Relaxed point defects in Y4Cu3Bi8 (P-4m2)

Each is one defect in a periodic cell, named by the atoms that it adds and removes. Nearby atoms may have rearranged, and its site needn't be the most stable one. Unless it was free, the lattice is the bulk crystal's, which may come from another functional.

One Cu vacancy (Bi40Cu14Y20), relaxed in r2SCAN+rVV10:
74
Lattice="-4.4762 -8.9524 0 -8.9524 4.4762 0 -4.4762 -17.9047 -19.1502" pbc="T T T"
Cu -11.325 -24.499 -19.117
Cu -13.298 -22.431 -19.125
Cu -9.083 -22.331 -19.13
Cu -11.072 -20.267 -19.129
Bi -15.668 -17.891 -17.776
Bi -11.181 -13.429 -17.761
Bi -11.176 -17.961 -17.587
Bi -6.707 -17.839 -17.556
Bi -11.187 -22.378 -17.426
Y -13.472 -20.135 -16.892
Y -4.42 -15.665 -16.891
Y -8.877 -20.139 -16.837
Y -13.428 -15.671 -16.822
Y -9.025 -15.67 -16.837
Bi -11.195 -20.137 -14.296
Bi -13.44 -17.908 -14.348
Bi -8.952 -17.904 -14.321
Bi -15.654 -15.657 -14.274
Bi -11.194 -15.669 -14.277
Bi -6.702 -15.663 -14.294
Bi -13.412 -13.422 -14.344
Bi -8.969 -13.429 -14.339
Bi -4.457 -13.424 -14.338
Bi -11.186 -11.186 -14.312
Y -6.714 -13.425 -11.757
Y -11.194 -17.904 -11.748
Y -6.708 -17.901 -11.747
Y -11.192 -13.423 -11.749
Y -11.185 -8.954 -11.748
Bi -13.427 -15.663 -10.969
Bi -8.951 -15.661 -10.968
Bi -13.43 -11.184 -10.964
Bi -8.95 -11.189 -10.965
Bi -4.477 -11.19 -10.971
Cu -6.714 -15.668 -9.568
Cu -11.19 -11.194 -9.568
Cu -6.711 -11.194 -9.569
Cu -11.192 -6.718 -9.573
Cu -6.713 -6.717 -9.569
Bi -11.189 -13.432 -8.172
Bi -6.711 -13.431 -8.172
Bi -11.191 -8.956 -8.173
Bi -6.709 -8.957 -8.171
Bi -11.191 -4.481 -8.176
Y -13.431 -11.197 -7.394
Y -8.95 -11.197 -7.397
Y -4.475 -11.195 -7.386
Y -8.954 -6.712 -7.398
Y -4.473 -6.715 -7.394
Bi -6.721 -6.711 -4.86
Bi -6.71 -2.251 -4.86
Bi -6.715 -11.201 -4.842
Bi -13.431 -8.976 -4.81
Bi -8.956 -8.958 -4.834
Bi -4.481 -8.941 -4.814
Bi -11.191 -6.713 -4.84
Bi -2.239 -6.72 -4.821
Bi -8.961 -4.471 -4.805
Bi -4.474 -4.495 -4.806
Y -6.725 -8.883 -2.309
Y -6.723 -4.484 -2.317
Y -6.716 -0.07 -2.304
Y -2.253 -4.532 -2.247
Y -11.194 -4.431 -2.249
Bi -8.97 2.234 -1.726
Bi -9.025 -6.724 -1.564
Bi -4.426 -2.24 -1.587
Bi -4.495 -6.728 -1.378
Bi -8.951 -2.237 -1.391
Cu -2.136 -2.093 -0.018
Cu -4.445 -0.019 0
Cu -8.895 0.119 -0.032
Cu -6.864 2.134 -0.016
Cu -8.999 4.335 -0.021
